Relaxed structures from a DFT study of Mn on W's site in free-standing monolayer 2H-WS2

They can include metastable forms and reference structures, such as a clean host or a free molecule. Learned potentials proposed many of the starting structures, and made any amorphous part.

A slab (MnS72W35, net moment 1 μB), relaxed in rev-vdW-DF2:
108
Lattice="19.0394 0 0 -9.5197 16.4886 0 0 0 19" pbc="T T F"
S 3.204 1.85 7.914
S 6.36 1.835 7.925
S 9.526 1.833 7.924
S 12.698 1.828 7.924
S 15.88 1.818 7.925
S -1.571 4.555 7.924
S 1.588 4.569 7.915
S 4.769 4.59 7.925
S 7.941 4.585 7.925
S 11.113 4.581 7.925
S 14.287 4.572 7.926
S -3.172 7.319 7.927
S -0.001 7.319 7.927
S 3.172 7.323 7.924
S 6.35 7.334 7.925
S 9.524 7.334 7.925
S 12.695 7.33 7.925
S -4.768 10.083 7.927
S -1.593 10.073 7.925
S 1.58 10.071 7.925
S 4.755 10.073 7.924
S 7.932 10.083 7.924
S 11.103 10.087 7.926
S -3.182 12.829 7.927
S -0.008 12.822 7.925
S 3.162 12.818 7.923
S 6.331 12.82 7.92
S 9.514 12.844 7.926
S -6.361 12.851 7.925
S -4.769 15.579 7.915
S -1.591 15.574 7.924
S 1.581 15.57 7.924
S 4.748 15.561 7.92
S 0.023 1.715 8.003
S 7.945 15.579 7.964
S -8.023 15.651 8.003
W 3.2 0.045 9.5
W 6.341 0 9.5
W 9.518 0 9.5
W -1.568 2.724 9.499
W 1.639 2.749 9.5
W 11.113 2.747 9.5
W 14.288 2.737 9.499
W 4.778 2.759 9.5
W 7.943 2.752 9.5
W -3.163 5.48 9.499
W 0.007 5.481 9.5
W 3.171 5.492 9.5
W 6.355 5.503 9.5
W 9.526 5.5 9.5
W 12.7 5.496 9.499
W -4.76 8.244 9.5
W -1.588 8.239 9.5
W 1.586 8.238 9.5
W 4.759 8.243 9.5
W 7.936 8.251 9.5
W 11.109 8.251 9.5
W -6.355 11.009 9.5
W -3.179 10.994 9.5
W -0.007 10.989 9.5
W 3.167 10.988 9.5
W 6.341 10.991 9.5
W 9.514 11.005 9.5
W -1.592 13.743 9.5
W 1.579 13.737 9.5
W 4.746 13.733 9.499
W 7.909 13.741 9.499
W -7.945 13.769 9.5
W -4.77 13.754 9.5
Mn 9.409 16.425 9.499
W 3.169 16.485 9.499
W 6.334 16.467 9.499
S 0.023 1.715 10.996
S 7.945 15.579 11.035
S -8.023 15.651 10.996
S 3.204 1.85 11.086
S 6.36 1.835 11.076
S 9.526 1.833 11.075
S 12.698 1.828 11.075
S 15.88 1.817 11.073
S -1.571 4.554 11.075
S 1.588 4.569 11.084
S 4.769 4.59 11.076
S 7.941 4.585 11.075
S 11.113 4.581 11.074
S 14.287 4.572 11.073
S -3.172 7.318 11.072
S -0.001 7.319 11.073
S 3.172 7.323 11.075
S 6.35 7.334 11.075
S 9.524 7.334 11.074
S 12.695 7.33 11.075
S -4.768 10.082 11.073
S -1.593 10.073 11.075
S 1.58 10.071 11.075
S 4.755 10.073 11.075
S 7.932 10.083 11.075
S 11.103 10.087 11.073
S -3.182 12.829 11.073
S -0.008 12.822 11.075
S 3.162 12.818 11.076
S 6.331 12.82 11.078
S 9.514 12.844 11.074
S -6.361 12.851 11.075
S -4.769 15.579 11.085
S -1.591 15.574 11.075
S 1.581 15.57 11.075
S 4.748 15.561 11.078

A slab (MnS72W35, charge -1, net moment 2 μB), relaxed in rev-vdW-DF2:
108
Lattice="19.0394 0 0 -9.5197 16.4886 0 0 0 19" pbc="T T F"
S 3.188 1.843 7.92
S 6.351 1.83 7.927
S 9.525 1.829 7.926
S 12.703 1.826 7.927
S 15.887 1.821 7.93
S -1.576 4.583 7.921
S 1.586 4.586 7.916
S 4.763 4.585 7.926
S 7.937 4.578 7.926
S 11.113 4.576 7.927
S 14.29 4.575 7.927
S -3.171 7.33 7.926
S 0.001 7.333 7.926
S 3.173 7.33 7.925
S 6.347 7.328 7.926
S 9.523 7.326 7.926
S 12.698 7.326 7.926
S -4.764 10.083 7.926
S -1.59 10.08 7.925
S 1.584 10.078 7.925
S 4.758 10.076 7.924
S 7.93 10.071 7.925
S 11.111 10.073 7.926
S -6.358 12.841 7.917
S -3.182 12.83 7.929
S -0.005 12.825 7.925
S 3.169 12.821 7.925
S 6.341 12.822 7.916
S 9.518 12.807 7.919
S -4.78 15.574 7.917
S -1.594 15.573 7.926
S 1.586 15.57 7.926
S 4.763 15.562 7.92
S 0.012 1.792 7.975
S -8.059 15.646 8.024
S 7.975 15.584 7.975
W 3.186 0.03 9.5
Mn 18.933 0.062 9.5
W 7.939 2.746 9.5
W 11.114 2.743 9.5
W 14.293 2.741 9.5
W -1.57 2.762 9.5
W 1.629 2.769 9.5
W 4.767 2.753 9.501
W -3.164 5.496 9.5
W 0.004 5.501 9.5
W 3.169 5.5 9.5
W 6.35 5.498 9.5
W 9.524 5.493 9.5
W 12.701 5.493 9.5
W -4.758 8.247 9.5
W -1.586 8.249 9.5
W 1.587 8.247 9.5
W 4.759 8.245 9.5
W 7.933 8.241 9.5
W 11.111 8.241 9.5
W -6.347 11.006 9.5
W -3.176 10.995 9.5
W -0.003 10.995 9.5
W 3.171 10.991 9.5
W 6.342 10.995 9.5
W 9.519 10.984 9.5
W -4.774 13.749 9.501
W -1.591 13.742 9.501
W 1.583 13.738 9.5
W 4.758 13.735 9.499
W 7.937 13.693 9.499
W 11.086 13.715 9.5
W -3.186 16.482 9.501
W -0.002 16.486 9.5
W 3.178 16.481 9.5
W 6.343 16.467 9.499
S 0.011 1.791 11.025
S -8.059 15.646 10.977
S 7.975 15.584 11.024
S 3.188 1.843 11.081
S 6.352 1.83 11.074
S 9.525 1.829 11.075
S 12.703 1.826 11.073
S 15.887 1.82 11.069
S -1.576 4.583 11.079
S 1.586 4.586 11.084
S 4.763 4.585 11.075
S 7.937 4.578 11.074
S 11.113 4.576 11.073
S 14.29 4.574 11.073
S -3.171 7.33 11.074
S 0.001 7.333 11.075
S 3.173 7.33 11.076
S 6.347 7.328 11.075
S 9.523 7.326 11.074
S 12.698 7.326 11.074
S -4.764 10.083 11.074
S -1.59 10.08 11.076
S 1.584 10.078 11.075
S 4.759 10.076 11.075
S 7.93 10.071 11.074
S 11.111 10.073 11.074
S -6.358 12.841 11.084
S -3.182 12.829 11.072
S -0.004 12.825 11.076
S 3.17 12.821 11.074
S 6.341 12.822 11.083
S 9.518 12.807 11.081
S -4.78 15.574 11.084
S -1.594 15.573 11.074
S 1.587 15.57 11.074
S 4.763 15.562 11.079

A slab (MnS72W35, charge -2, net moment 3 μB), relaxed in rev-vdW-DF2:
108
Lattice="19.0394 0 0 -9.5197 16.4886 0 0 0 19" pbc="T T F"
S 3.177 1.834 7.928
S 6.347 1.829 7.928
S 9.519 1.829 7.926
S 12.692 1.829 7.926
S 15.863 1.834 7.926
S -1.579 4.584 7.914
S 1.58 4.584 7.915
S 4.757 4.582 7.928
S 7.931 4.579 7.928
S 11.108 4.579 7.927
S 14.282 4.583 7.926
S -3.17 7.329 7.926
S 0 7.333 7.927
S 3.17 7.329 7.927
S 6.343 7.33 7.927
S 9.52 7.33 7.928
S 12.696 7.33 7.926
S -4.758 10.079 7.926
S -1.585 10.077 7.924
S 1.585 10.077 7.924
S 4.758 10.078 7.926
S 7.93 10.077 7.927
S 11.11 10.078 7.927
S -6.339 12.829 7.915
S -3.17 12.822 7.926
S 0 12.823 7.924
S 3.169 12.822 7.925
S 6.34 12.828 7.914
S 9.52 12.82 7.927
S -4.76 15.564 7.915
S -1.588 15.569 7.926
S 1.587 15.569 7.925
S 4.76 15.564 7.913
S 0.001 1.777 7.987
S -7.981 15.6 7.988
S 7.982 15.6 7.986
Mn 0 0 9.5
W 3.209 0.01 9.501
W 15.831 0.01 9.499
W 4.761 2.749 9.502
W 7.934 2.745 9.501
W 11.106 2.745 9.499
W 14.279 2.749 9.499
W 1.613 2.774 9.501
W 17.426 2.774 9.5
W -3.162 5.498 9.5
W 0 5.5 9.501
W 3.162 5.498 9.502
W 6.344 5.498 9.501
W 9.52 5.496 9.5
W 12.695 5.498 9.5
W -4.756 8.246 9.5
W -1.586 8.248 9.501
W 1.586 8.248 9.501
W 4.756 8.246 9.501
W 7.93 8.245 9.501
W 11.11 8.245 9.5
W -6.339 11.001 9.501
W -3.169 10.991 9.501
W 0 10.992 9.5
W 3.169 10.991 9.5
W 6.339 11.001 9.5
W 9.52 10.991 9.5
W -4.757 13.739 9.501
W -1.584 13.738 9.5
W 1.584 13.738 9.5
W 4.757 13.739 9.499
W 7.924 13.705 9.499
W 11.115 13.705 9.5
W -3.178 16.478 9.501
W 0 16.485 9.5
W 3.177 16.478 9.499
S 0 1.776 11.012
S -7.982 15.6 11.013
S 7.981 15.6 11.012
S 3.177 1.834 11.075
S 6.348 1.829 11.074
S 9.52 1.828 11.074
S 12.692 1.828 11.072
S 15.862 1.834 11.073
S -1.58 4.584 11.086
S 1.579 4.584 11.087
S 4.757 4.582 11.075
S 7.932 4.579 11.073
S 11.108 4.579 11.072
S 14.282 4.582 11.073
S -3.17 7.329 11.075
S 0 7.333 11.075
S 3.17 7.329 11.076
S 6.344 7.33 11.075
S 9.52 7.33 11.073
S 12.696 7.33 11.074
S -4.758 10.079 11.075
S -1.585 10.077 11.077
S 1.585 10.078 11.077
S 4.758 10.079 11.075
S 7.93 10.078 11.074
S 11.11 10.077 11.074
S -6.34 12.829 11.087
S -3.169 12.822 11.075
S 0 12.823 11.076
S 3.17 12.823 11.074
S 6.339 12.829 11.085
S 9.519 12.82 11.074
S -4.76 15.564 11.087
S -1.587 15.57 11.075
S 1.588 15.57 11.074
S 4.76 15.564 11.085
